Relaxed structures: Cs2TiPS

In Cs2TiPS, one P atom in 5 was replaced by Si, Ge or Se. All runs used one cell of 25 atoms, in which the atoms and the lattice relaxed.

Cs2TiPS (P2/m), spin-polarized, relaxed in PBE (VASP):
{"group": "P2/m", "cell": {"a": 3.601, "b": 11.801, "c": 3.7, "beta": 90.02}, "sites": [["Cs", "2l", 0.5, 0.1783, 0.5], ["P", "1f", 0, 0.5, 0.5], ["S", "1a", 0, 0, 0], ["Ti", "1e", 0.5, 0.5, 0]]}

Si substituting for P in Cs2TiPS (P2/m), 1 in 5, spin-polarized, relaxed in PBE (VASP):
{"group": "P2/m", "cell": {"a": 8.055, "b": 11.834, "c": 8.299, "beta": 92.25}, "sites": [["Cs", "2i", 0, 0.1774, 0], ["Cs", "4o", 0.1999, 0.1778, 0.6003], ["Cs", "4o", 0.3998, 0.1779, 0.2004], ["P", "2n", 0.202, 0.5, 0.1006], ["P", "2n", 0.3959, 0.5, 0.6999], ["S", "1g", 0.5, 0, 0.5], ["S", "2m", 0.1002, 0, 0.3], ["S", "2m", 0.3008, 0, 0.9006], ["Si", "1f", 0, 0.5, 0.5], ["Ti", "1e", 0.5, 0.5, 0], ["Ti", "2n", 0.0995, 0.5, 0.8085], ["Ti", "2n", 0.308, 0.5, 0.3952]]}

Ge substituting for P in Cs2TiPS (P2/m), 1 in 5, spin-polarized, relaxed in PBE (VASP):
{"group": "P2/m", "cell": {"a": 8.061, "b": 11.836, "c": 8.333, "beta": 92.46}, "sites": [["Cs", "2i", 0, 0.1768, 0], ["Cs", "4o", 0.2001, 0.177, 0.6003], ["Cs", "4o", 0.3997, 0.1775, 0.2004], ["Ge", "1f", 0, 0.5, 0.5], ["P", "2n", 0.2028, 0.5, 0.1008], ["P", "2n", 0.3945, 0.5, 0.7002], ["S", "1g", 0.5, 0, 0.5], ["S", "2m", 0.0999, 0, 0.2998], ["S", "2m", 0.3013, 0, 0.901], ["Ti", "1e", 0.5, 0.5, 0], ["Ti", "2n", 0.0992, 0.5, 0.8118], ["Ti", "2n", 0.3116, 0.5, 0.3929]]}

Se substituting for P in Cs2TiPS (P2/m), 1 in 5, spin-polarized, relaxed in PBE (VASP) (doubtful):
{"group": "P2/m", "cell": {"a": 8.188, "b": 11.779, "c": 8.332, "beta": 91.17}, "sites": [["Cs", "2i", 0, 0.1756, 0], ["Cs", "4o", 0.2005, 0.1769, 0.6], ["Cs", "4o", 0.4, 0.1761, 0.1994], ["P", "2n", 0.2029, 0.5, 0.1055], ["P", "2n", 0.3939, 0.5, 0.703], ["S", "1g", 0.5, 0, 0.5], ["S", "2m", 0.1, 0, 0.3009], ["S", "2m", 0.2996, 0, 0.899], ["Se", "1f", 0, 0.5, 0.5], ["Ti", "1e", 0.5, 0.5, 0], ["Ti", "2n", 0.1074, 0.5, 0.8215], ["Ti", "2n", 0.3209, 0.5, 0.3914]]}
